Relaxed crystal structures

TlTbTe2 (R-3m), relaxed in r2SCAN+rVV10:
{"group": "R-3m", "cell": {"a": 4.416, "c": 24.267}, "sites": [["Tl", "3a", 0, 0, 0], ["Tb", "3b", 0, 0, 0.5], ["Te", "6c", 0, 0, 0.2388]]}
